Relaxed structures from a DFT study of Mn on Zn's site at the coherent twin boundary on (111) in ZnTe (F-43m)

They can include metastable forms and reference structures, such as a clean host or a free molecule. Learned potentials proposed many of the starting structures, and made any amorphous part.

A guest at one site (MnTe120Zn119, net moment 5 μB), relaxed in r2SCAN:
240
Lattice="12.9704 -7.4884 0 0 14.9769 0 0 0 35.3345" pbc="T T T"
Te 6.485 -3.745 2.628
Te 10.809 -3.745 2.629
Te 0 0 2.629
Te 4.323 0 2.629
Te 8.647 0 2.626
Te 2.161 3.744 2.629
Te 6.485 3.744 2.628
Te 10.809 3.744 2.629
Te 0 7.489 2.628
Te 4.323 7.488 2.626
Te 8.647 7.488 2.629
Te 2.162 11.233 2.629
Zn 8.647 -4.992 3.511
Zn 2.162 -1.248 3.512
Zn 6.486 -1.248 3.509
Zn 10.808 -1.248 3.509
Zn 0 2.496 3.512
Zn 4.323 2.496 3.511
Zn 8.647 2.495 3.509
Zn 2.163 6.241 3.509
Zn 6.484 6.241 3.509
Zn 10.809 6.24 3.512
Zn 0 9.985 3.511
Zn 4.324 9.983 3.509
Te 8.647 -4.993 6.157
Te 2.162 -1.249 6.158
Te 6.488 -1.248 6.155
Te 10.807 -1.246 6.155
Te 0 2.497 6.158
Te 4.323 2.496 6.157
Te 8.646 2.494 6.155
Te 2.163 6.242 6.155
Te 6.483 6.241 6.155
Te 10.808 6.24 6.158
Te 0 9.985 6.157
Te 4.324 9.982 6.155
Zn 10.808 -6.24 7.046
Zn 4.327 -2.499 7.037
Zn 8.648 -2.497 7.045
Zn 2.162 1.248 7.046
Zn 6.484 1.247 7.045
Zn 10.809 1.249 7.045
Zn 0 4.997 7.037
Zn 4.323 4.992 7.045
Zn 8.643 4.99 7.037
Zn 2.162 8.737 7.045
Zn 6.486 8.736 7.045
Zn 0 12.48 7.046
Te 10.809 -6.241 9.703
Te 4.334 -2.502 9.691
Te 8.649 -2.497 9.702
Te 2.161 1.247 9.703
Te 6.483 1.246 9.702
Te 10.808 1.251 9.702
Te 0 5.004 9.691
Te 4.32 4.991 9.702
Te 8.636 4.986 9.691
Te 2.162 8.739 9.702
Te 6.487 8.734 9.702
Te 0 12.481 9.703
Zn 8.647 -4.993 10.591
Zn 2.174 -1.256 10.573
Zn 6.488 -1.25 10.589
Zn 10.808 -1.245 10.589
Zn 0 2.511 10.573
Zn 4.322 2.495 10.591
Zn 8.644 2.494 10.589
Zn 2.162 6.243 10.589
Zn 6.482 6.239 10.589
Zn 10.795 6.233 10.573
Zn 0 9.985 10.591
Zn 4.326 9.983 10.589
Te 8.649 -4.994 13.237
Te 2.213 -1.278 13.216
Te 6.497 -1.253 13.235
Te 10.807 -1.235 13.235
Te 4.321 2.495 13.237
Te 8.636 2.488 13.235
Te 0 2.555 13.215
Te 6.473 6.235 13.235
Te 10.758 6.211 13.216
Te 2.163 6.253 13.235
Te 0 9.988 13.237
Te 4.334 9.977 13.235
Zn 6.489 -3.747 14.121
Zn 10.8 -3.725 14.12
Mn 0 0 14.121
Zn 4.345 -0.002 14.12
Zn 8.647 0 14.123
Zn 6.481 3.742 14.121
Zn 10.796 3.727 14.12
Zn 2.17 3.763 14.12
Zn 0 7.493 14.121
Zn 4.323 7.488 14.123
Zn 8.626 7.486 14.12
Zn 2.174 11.215 14.12
Te 6.485 -3.744 16.769
Te 10.808 -3.744 16.769
Te 0 0 16.833
Te 4.323 0 16.769
Te 8.647 0 16.77
Te 2.162 3.744 16.769
Te 6.484 3.744 16.769
Te 10.809 3.744 16.769
Te 0 7.489 16.769
Te 4.323 7.488 16.77
Te 8.647 7.489 16.769
Te 2.161 11.232 16.769
Zn 10.798 -6.235 17.672
Zn 4.323 -2.497 17.652
Zn 8.647 -2.496 17.653
Zn 6.485 1.248 17.653
Zn 10.808 1.248 17.653
Zn 2.172 1.254 17.672
Zn 0 4.992 17.652
Zn 4.323 4.992 17.653
Zn 8.646 4.992 17.652
Zn 2.162 8.737 17.653
Zn 6.485 8.736 17.653
Zn 0 12.469 17.672
Te 10.802 -6.237 20.315
Te 4.323 -2.496 20.299
Te 8.645 -2.496 20.301
Te 6.486 1.249 20.301
Te 10.809 1.247 20.301
Te 2.168 1.251 20.315
Te 0 4.992 20.299
Te 4.324 4.992 20.301
Te 8.647 4.992 20.299
Te 2.161 8.735 20.301
Te 6.484 8.737 20.3
Te 0 12.473 20.315
Zn 8.641 -4.989 21.19
Zn 2.163 -1.249 21.186
Zn 6.484 -1.247 21.183
Zn 10.808 -1.249 21.182
Zn 0 2.498 21.186
Zn 4.329 2.499 21.19
Zn 8.648 2.496 21.183
Zn 2.162 6.239 21.183
Zn 6.486 6.241 21.182
Zn 10.807 6.239 21.186
Zn 0 9.977 21.191
Zn 4.322 9.984 21.183
Te 8.644 -4.991 23.835
Te 2.162 -1.249 23.832
Te 6.485 -1.248 23.83
Te 10.808 -1.249 23.829
Te 0 2.497 23.832
Te 4.326 2.497 23.835
Te 8.647 2.496 23.83
Te 2.162 6.24 23.83
Te 6.485 6.241 23.83
Te 10.808 6.24 23.832
Te 0 9.982 23.835
Te 4.323 9.985 23.83
Zn 6.482 -3.743 24.72
Zn 10.808 -3.744 24.719
Zn 0 0 24.718
Zn 4.324 0 24.719
Zn 8.647 0 24.717
Zn 2.162 3.744 24.719
Zn 6.487 3.745 24.72
Zn 10.808 3.743 24.719
Zn 0 7.485 24.72
Zn 4.323 7.488 24.717
Zn 8.646 7.488 24.719
Zn 2.162 11.232 24.719
Te 6.484 -3.744 27.376
Te 10.808 -3.744 27.375
Te 0 0 27.375
Te 4.324 0 27.375
Te 8.647 0 27.374
Te 2.162 3.744 27.375
Te 6.486 3.745 27.376
Te 10.809 3.744 27.375
Te 0 7.487 27.376
Te 4.323 7.488 27.374
Te 8.647 7.488 27.375
Te 2.162 11.232 27.375
Zn 8.647 -4.992 28.261
Zn 2.162 -1.248 28.261
Zn 6.485 -1.248 28.261
Zn 10.808 -1.248 28.261
Zn 0 2.496 28.261
Zn 4.324 2.496 28.261
Zn 8.647 2.496 28.261
Zn 2.162 6.24 28.261
Zn 6.485 6.241 28.261
Zn 10.809 6.24 28.261
Zn 0 9.984 28.261
Zn 4.323 9.984 28.261
Te 8.647 -4.993 30.906
Te 2.162 -1.248 30.906
Te 6.485 -1.248 30.906
Te 10.808 -1.248 30.906
Te 0 2.496 30.906
Te 4.323 2.496 30.906
Te 8.647 2.496 30.906
Te 2.162 6.24 30.906
Te 6.485 6.24 30.906
Te 10.809 6.24 30.906
Te 0 9.985 30.906
Te 4.323 9.984 30.906
Zn 10.809 -6.241 31.788
Zn 4.323 -2.496 31.788
Zn 8.647 -2.497 31.787
Zn 2.162 1.248 31.788
Zn 6.485 1.248 31.787
Zn 10.809 1.248 31.787
Zn 0 4.992 31.788
Zn 4.323 4.992 31.787
Zn 8.647 4.992 31.788
Zn 2.161 8.737 31.787
Zn 6.485 8.737 31.787
Zn 0 12.481 31.788
Te 10.809 -6.241 34.434
Te 4.323 -2.496 34.435
Te 8.647 -2.497 34.434
Te 2.162 1.248 34.435
Te 6.485 1.248 34.434
Te 10.809 1.248 34.434
Te 0 4.992 34.434
Te 4.323 4.992 34.434
Te 8.647 4.992 34.435
Te 2.161 8.737 34.434
Te 6.486 8.736 34.434
Te 0 12.481 34.435
Zn 6.485 -3.744 35.316
Zn 10.809 -3.745 35.317
Zn 0 0 35.317
Zn 4.323 0 35.317
Zn 8.647 0 35.314
Zn 2.162 3.744 35.317
Zn 6.485 3.744 35.316
Zn 10.809 3.744 35.317
Zn 0 7.488 35.316
Zn 4.323 7.488 35.314
Zn 8.647 7.488 35.317
Zn 2.162 11.233 35.317

A guest at one site (MnTe120Zn119, net moment 5 μB), relaxed in r2SCAN:
240
Lattice="12.9704 -7.4884 0 0 14.9769 0 0 0 35.3345" pbc="T T T"
Te 6.483 -3.743 2.628
Te 10.799 -3.739 2.616
Te 0.001 0 2.628
Te 4.323 0 2.628
Te 8.645 0.002 2.627
Te 2.162 3.743 2.628
Te 6.495 3.75 2.616
Te 10.811 3.745 2.628
Te 0 7.485 2.628
Te 4.324 7.485 2.627
Te 8.65 7.49 2.628
Te 2.162 11.221 2.616
Zn 8.644 -4.991 3.509
Zn 12.958 -4.985 3.494
Zn 6.484 -1.247 3.513
Zn 10.806 -1.246 3.509
Zn 4.336 2.504 3.494
Zn 8.65 2.497 3.509
Zn 2.162 6.239 3.513
Zn 6.488 6.242 3.509
Zn 10.81 6.241 3.513
Zn 0 9.982 3.509
Zn 4.324 9.981 3.509
Zn 2.162 13.714 3.494
Te 12.921 -4.964 6.138
Te 4.373 2.525 6.138
Te 2.162 13.672 6.138
Te 6.482 -1.246 6.161
Te 10.798 -1.24 6.157
Te 8.659 2.502 6.157
Te 12.969 2.483 6.157
Te 2.162 6.236 6.161
Te 6.496 6.248 6.157
Te 10.812 6.242 6.161
Te 4.325 9.971 6.157
Te 8.635 9.99 6.157
Zn 8.643 -2.494 7.049
Zn 12.957 -2.48 7.048
Zn 6.506 1.252 7.047
Zn 4.337 5.009 7.048
Zn 8.652 4.995 7.049
Zn 12.963 4.972 7.048
Zn 2.162 8.732 7.049
Zn 10.788 8.74 7.047
Zn 4.331 12.461 7.047
Mn 2.162 1.248 7.056
Zn 10.809 1.248 7.05
Zn 6.485 8.736 7.05
Te 10.808 -6.239 9.706
Te 8.646 -2.496 9.706
Te 12.969 -2.497 9.706
Te 6.486 1.249 9.706
Te 10.809 1.248 9.707
Te 4.325 4.992 9.706
Te 8.648 4.993 9.706
Te 2.162 8.736 9.706
Te 6.485 8.736 9.707
Te 0.001 12.48 9.706
Te 4.323 12.48 9.705
Te 2.162 1.248 9.772
Zn 8.647 -4.992 10.594
Zn 12.959 -4.986 10.614
Zn 6.484 -1.248 10.592
Zn 10.808 -1.248 10.594
Zn 4.335 2.503 10.614
Zn 8.647 2.496 10.594
Zn 2.162 6.239 10.592
Zn 6.486 6.24 10.594
Zn 10.809 6.241 10.592
Zn 0 9.984 10.594
Zn 4.323 9.984 10.594
Zn 2.162 13.716 10.614
Te 8.646 -4.991 13.24
Te 6.485 -1.248 13.238
Te 10.807 -1.248 13.24
Te 8.648 2.497 13.24
Te 2.162 6.24 13.238
Te 6.487 6.241 13.24
Te 10.81 6.241 13.238
Te 0.001 9.983 13.24
Te 4.323 9.983 13.24
Te 12.964 -4.989 13.255
Te 4.33 2.5 13.255
Te 2.162 13.722 13.255
Zn 6.484 -3.744 14.121
Zn 10.803 -3.741 14.13
Zn -0.001 -0.001 14.126
Zn 4.325 -0.001 14.126
Zn 8.646 0.001 14.121
Zn 2.162 3.746 14.126
Zn 6.492 3.748 14.13
Zn 10.81 3.744 14.121
Zn 0 7.487 14.121
Zn 4.324 7.487 14.121
Zn 8.648 7.49 14.121
Zn 2.162 11.225 14.13
Te 6.485 -3.744 16.769
Te 10.806 -3.743 16.775
Te 0 0 16.773
Te 4.324 0 16.773
Te 8.647 0 16.769
Te 2.162 3.745 16.773
Te 6.488 3.746 16.775
Te 10.81 3.744 16.769
Te 0 7.488 16.769
Te 4.324 7.488 16.769
Te 8.648 7.489 16.769
Te 2.162 11.23 16.775
Zn 10.808 -6.24 17.654
Zn 4.324 -2.497 17.654
Zn 8.644 -2.495 17.654
Zn 2.162 1.248 17.653
Zn 6.486 1.248 17.654
Zn 10.809 1.248 17.651
Zn 0 4.993 17.654
Zn 4.324 4.993 17.654
Zn 8.65 4.994 17.654
Zn 2.162 8.733 17.654
Zn 6.485 8.737 17.651
Zn 0 12.48 17.654
Te 10.809 -6.24 20.3
Te 4.324 -2.496 20.3
Te 8.646 -2.496 20.301
Te 2.162 1.248 20.3
Te 6.486 1.248 20.3
Te 10.809 1.248 20.298
Te 0 4.993 20.3
Te 4.324 4.993 20.3
Te 8.648 4.993 20.301
Te 2.162 8.735 20.301
Te 6.485 8.737 20.298
Te 0 12.48 20.3
Zn 8.647 -4.992 21.181
Zn 2.162 -1.248 21.181
Zn 6.485 -1.248 21.183
Zn 10.808 -1.248 21.181
Zn 0 2.496 21.181
Zn 4.324 2.496 21.181
Zn 8.648 2.496 21.181
Zn 2.162 6.24 21.183
Zn 6.486 6.241 21.181
Zn 10.809 6.241 21.183
Zn 0 9.984 21.181
Zn 4.324 9.984 21.181
Te 8.647 -4.992 23.828
Te 2.162 -1.248 23.828
Te 6.485 -1.248 23.829
Te 10.809 -1.248 23.828
Te 0 2.496 23.828
Te 4.324 2.496 23.828
Te 8.647 2.496 23.828
Te 2.162 6.24 23.829
Te 6.486 6.24 23.828
Te 10.809 6.24 23.829
Te 0 9.984 23.828
Te 4.324 9.984 23.828
Zn 6.485 -3.744 24.715
Zn 10.809 -3.744 24.715
Zn 0.001 0 24.715
Zn 4.323 0 24.715
Zn 8.647 0 24.715
Zn 2.162 3.744 24.715
Zn 6.486 3.744 24.715
Zn 10.809 3.744 24.715
Zn 0 7.488 24.715
Zn 4.324 7.488 24.715
Zn 8.647 7.489 24.715
Zn 2.162 11.232 24.715
Te 6.485 -3.744 27.371
Te 10.809 -3.744 27.372
Te 0.001 0 27.371
Te 4.323 0 27.371
Te 8.647 0 27.371
Te 2.162 3.744 27.371
Te 6.486 3.744 27.372
Te 10.809 3.744 27.371
Te 0 7.488 27.371
Te 4.324 7.488 27.371
Te 8.647 7.489 27.372
Te 2.162 11.233 27.372
Zn 8.647 -4.992 28.258
Zn 2.162 -1.248 28.258
Zn 6.485 -1.248 28.256
Zn 10.809 -1.248 28.258
Zn 0 2.496 28.258
Zn 4.324 2.496 28.258
Zn 8.647 2.496 28.258
Zn 2.162 6.24 28.256
Zn 6.486 6.24 28.258
Zn 10.809 6.241 28.256
Zn 0 9.985 28.258
Zn 4.324 9.985 28.258
Te 8.647 -4.992 30.903
Te 2.162 -1.248 30.903
Te 6.484 -1.248 30.901
Te 10.809 -1.248 30.903
Te 0 2.496 30.903
Te 4.323 2.496 30.903
Te 8.647 2.496 30.903
Te 2.162 6.239 30.901
Te 6.485 6.24 30.903
Te 10.81 6.241 30.901
Te 0 9.984 30.903
Te 4.324 9.984 30.903
Zn 10.809 -6.241 31.784
Zn 4.324 -2.496 31.784
Zn 8.646 -2.495 31.782
Zn 2.162 1.248 31.786
Zn 6.485 1.248 31.784
Zn 10.809 1.248 31.786
Zn 0 4.992 31.784
Zn 4.324 4.992 31.784
Zn 8.649 4.993 31.782
Zn 2.162 8.735 31.782
Zn 6.485 8.736 31.786
Zn 0 12.481 31.784
Te 10.809 -6.24 34.431
Te 4.323 -2.496 34.431
Te 8.643 -2.494 34.428
Te 2.162 1.248 34.433
Te 6.485 1.248 34.431
Te 10.809 1.248 34.433
Te 0 4.992 34.431
Te 4.324 4.992 34.431
Te 8.651 4.995 34.428
Te 2.162 8.732 34.428
Te 6.485 8.736 34.433
Te 0.001 12.481 34.431
Zn 6.484 -3.744 35.315
Zn 10.804 -3.742 35.306
Zn 0 0 35.315
Zn 4.324 0 35.316
Zn 8.646 0.001 35.315
Zn 2.162 3.744 35.315
Zn 6.49 3.747 35.306
Zn 10.81 3.745 35.315
Zn 0 7.487 35.315
Zn 4.324 7.487 35.314
Zn 8.648 7.49 35.315
Zn 2.162 11.227 35.306

A guest at one site (MnTe120Zn119, net moment 5 μB), relaxed in r2SCAN:
240
Lattice="12.9704 -7.4884 0 0 14.9769 0 0 0 35.3345" pbc="T T T"
Te 10.807 -3.743 2.625
Te 0 0 2.627
Te 4.323 0.001 2.629
Te 8.646 0 2.627
Te 12.968 0.001 2.625
Te 2.163 3.743 2.629
Te 6.484 3.743 2.629
Te 10.81 3.746 2.625
Te 4.323 7.488 2.627
Te 8.649 7.489 2.625
Te 2.162 11.23 2.625
Te 6.485 11.23 2.625
Zn 8.647 -4.992 3.508
Zn 12.968 -4.991 3.505
Zn 6.485 -1.251 3.505
Zn 10.808 -1.248 3.51
Zn 4.323 2.496 3.52
Zn 8.649 2.498 3.505
Zn 2.159 6.241 3.505
Zn 6.488 6.241 3.505
Zn 10.809 6.241 3.51
Zn 0 9.985 3.508
Zn 4.323 9.984 3.51
Zn 2.162 13.726 3.505
Te 8.647 -4.992 6.155
Te 12.964 -4.989 6.151
Te 6.486 -1.255 6.151
Te 10.808 -1.248 6.157
Te 4.323 2.496 6.167
Te 8.653 2.499 6.151
Te 2.156 6.244 6.151
Te 6.491 6.244 6.151
Te 10.809 6.241 6.157
Te 0 9.984 6.155
Te 4.324 9.984 6.157
Te 2.161 13.722 6.151
Zn 10.807 -6.24 7.045
Zn 4.324 -2.498 7.046
Zn 8.648 -2.498 7.045
Zn 2.149 1.241 7.029
Zn 6.498 1.241 7.029
Zn 10.811 1.248 7.045
Zn -0.001 4.993 7.046
Zn 4.323 5.007 7.029
Zn 8.648 4.993 7.046
Zn 2.161 8.738 7.045
Zn 6.486 8.738 7.045
Zn -0.001 12.479 7.045
Te 4.323 -2.493 9.704
Te 8.658 -2.505 9.702
Te 2.107 1.216 9.682
Te 6.54 1.216 9.682
Te 10.822 1.243 9.703
Te 0.003 4.991 9.704
Te 8.644 4.991 9.704
Te 12.96 4.983 9.702
Te 4.324 5.055 9.682
Te 2.159 8.75 9.703
Te 10.796 8.732 9.703
Te 6.488 8.75 9.703
Zn 8.647 -4.992 10.596
Zn 12.948 -4.994 10.592
Zn 6.498 -1.267 10.593
Zn 10.812 -1.251 10.592
Mn 4.323 2.496 10.582
Zn 8.669 2.495 10.592
Zn 10.805 6.238 10.592
Zn 2.152 6.26 10.593
Zn 6.495 6.26 10.593
Zn 0 9.984 10.596
Zn 4.323 9.989 10.592
Zn 2.149 13.71 10.593
Te 8.647 -4.992 13.241
Te 2.162 -1.249 13.239
Te 6.485 -1.249 13.239
Te 10.809 -1.249 13.238
Te 0 2.496 13.239
Te 8.647 2.496 13.239
Te 2.161 6.24 13.239
Te 6.486 6.24 13.239
Te 10.808 6.24 13.238
Te 0 9.984 13.241
Te 4.324 9.985 13.238
Te 4.324 2.496 13.296
Zn 6.485 -3.744 14.122
Zn 10.809 -3.744 14.123
Zn 0 0 14.121
Zn 4.324 -0.01 14.14
Zn 8.647 0 14.121
Zn 2.153 3.749 14.14
Zn 6.494 3.749 14.14
Zn 10.808 3.744 14.123
Zn 0 7.488 14.122
Zn 4.323 7.489 14.121
Zn 8.647 7.488 14.122
Zn 2.162 11.233 14.123
Te 6.485 -3.746 16.77
Te 10.808 -3.743 16.77
Te 0 0 16.769
Te 4.324 -0.007 16.783
Te 8.647 0 16.768
Te 2.156 3.747 16.783
Te 6.491 3.747 16.784
Te 10.81 3.745 16.77
Te -0.001 7.488 16.77
Te 4.324 7.488 16.769
Te 8.648 7.489 16.77
Te 2.162 11.231 16.77
Zn 10.809 -6.24 17.652
Zn 8.646 -2.496 17.652
Zn 12.965 -2.493 17.66
Zn 2.161 1.247 17.655
Zn 6.486 1.247 17.655
Zn 10.808 1.249 17.652
Zn 4.323 4.994 17.655
Zn 8.653 4.995 17.66
Zn 2.161 8.735 17.652
Zn 6.486 8.735 17.652
Zn 0.001 12.481 17.652
Zn 4.324 12.474 17.66
Te 10.809 -6.24 20.3
Te 8.646 -2.496 20.299
Te 12.968 -2.495 20.305
Te 2.161 1.248 20.302
Te 6.486 1.248 20.302
Te 10.808 1.248 20.299
Te 4.324 4.993 20.302
Te 8.649 4.994 20.305
Te 2.162 8.736 20.3
Te 6.485 8.736 20.3
Te 0.001 12.481 20.3
Te 4.324 12.478 20.305
Zn 8.647 -4.992 21.181
Zn 2.162 -1.249 21.184
Zn 6.485 -1.249 21.184
Zn 10.806 -1.247 21.184
Zn -0.001 2.496 21.183
Zn 4.323 2.496 21.183
Zn 8.647 2.496 21.183
Zn 2.161 6.241 21.184
Zn 6.486 6.241 21.184
Zn 10.811 6.242 21.184
Zn 0 9.984 21.181
Zn 4.323 9.982 21.184
Te 8.647 -4.992 23.828
Te 2.162 -1.248 23.83
Te 6.485 -1.248 23.83
Te 10.808 -1.248 23.83
Te 0 2.496 23.83
Te 4.323 2.496 23.829
Te 8.647 2.496 23.83
Te 2.162 6.24 23.83
Te 6.485 6.24 23.83
Te 10.81 6.241 23.83
Te 0 9.984 23.828
Te 4.323 9.983 23.83
Zn 6.485 -3.745 24.716
Zn 10.808 -3.744 24.716
Zn 0 0 24.718
Zn 4.323 0 24.716
Zn 8.646 0 24.718
Zn 2.162 3.744 24.716
Zn 6.485 3.744 24.716
Zn 10.809 3.744 24.716
Zn 0 7.489 24.716
Zn 4.323 7.488 24.718
Zn 8.647 7.489 24.716
Zn 2.162 11.232 24.716
Te 6.485 -3.744 27.373
Te 10.809 -3.744 27.373
Te 0 0 27.374
Te 4.324 0 27.373
Te 8.647 0 27.374
Te 2.162 3.744 27.373
Te 6.485 3.744 27.373
Te 10.809 3.744 27.373
Te 0 7.488 27.373
Te 4.324 7.488 27.374
Te 8.647 7.488 27.373
Te 2.162 11.233 27.373
Zn 8.647 -4.992 28.259
Zn 2.162 -1.248 28.259
Zn 6.485 -1.248 28.259
Zn 10.809 -1.248 28.259
Zn 0 2.496 28.259
Zn 4.324 2.496 28.259
Zn 8.647 2.496 28.259
Zn 2.162 6.24 28.259
Zn 6.485 6.24 28.259
Zn 10.809 6.24 28.259
Zn 0 9.985 28.259
Zn 4.324 9.985 28.259
Te 8.647 -4.992 30.904
Te 2.162 -1.248 30.904
Te 6.485 -1.248 30.904
Te 10.809 -1.248 30.904
Te 0 2.496 30.904
Te 4.323 2.496 30.904
Te 8.647 2.496 30.904
Te 2.162 6.24 30.904
Te 6.485 6.24 30.904
Te 10.808 6.24 30.904
Te 0 9.985 30.904
Te 4.323 9.985 30.904
Zn 10.809 -6.24 31.785
Zn 4.323 -2.496 31.786
Zn 8.647 -2.496 31.785
Zn 2.162 1.248 31.786
Zn 6.485 1.248 31.786
Zn 10.808 1.248 31.785
Zn 0 4.992 31.786
Zn 4.323 4.992 31.786
Zn 8.647 4.992 31.786
Zn 2.162 8.736 31.785
Zn 6.485 8.736 31.785
Zn 0 12.481 31.785
Te 10.809 -6.24 34.432
Te 4.323 -2.495 34.433
Te 8.646 -2.496 34.432
Te 2.162 1.248 34.433
Te 6.485 1.248 34.433
Te 10.808 1.248 34.432
Te 0.001 4.992 34.433
Te 4.323 4.992 34.433
Te 8.646 4.992 34.433
Te 2.162 8.736 34.432
Te 6.485 8.736 34.432
Te 0 12.481 34.432
Zn 6.485 -3.745 35.313
Zn 10.808 -3.744 35.313
Zn 0 0 35.315
Zn 4.323 0.001 35.317
Zn 8.647 0 35.315
Zn 2.162 3.744 35.316
Zn 6.484 3.744 35.316
Zn 10.809 3.745 35.313
Zn -0.001 7.489 35.313
Zn 4.323 7.488 35.315
Zn 8.648 7.489 35.313
Zn 2.162 11.232 35.313
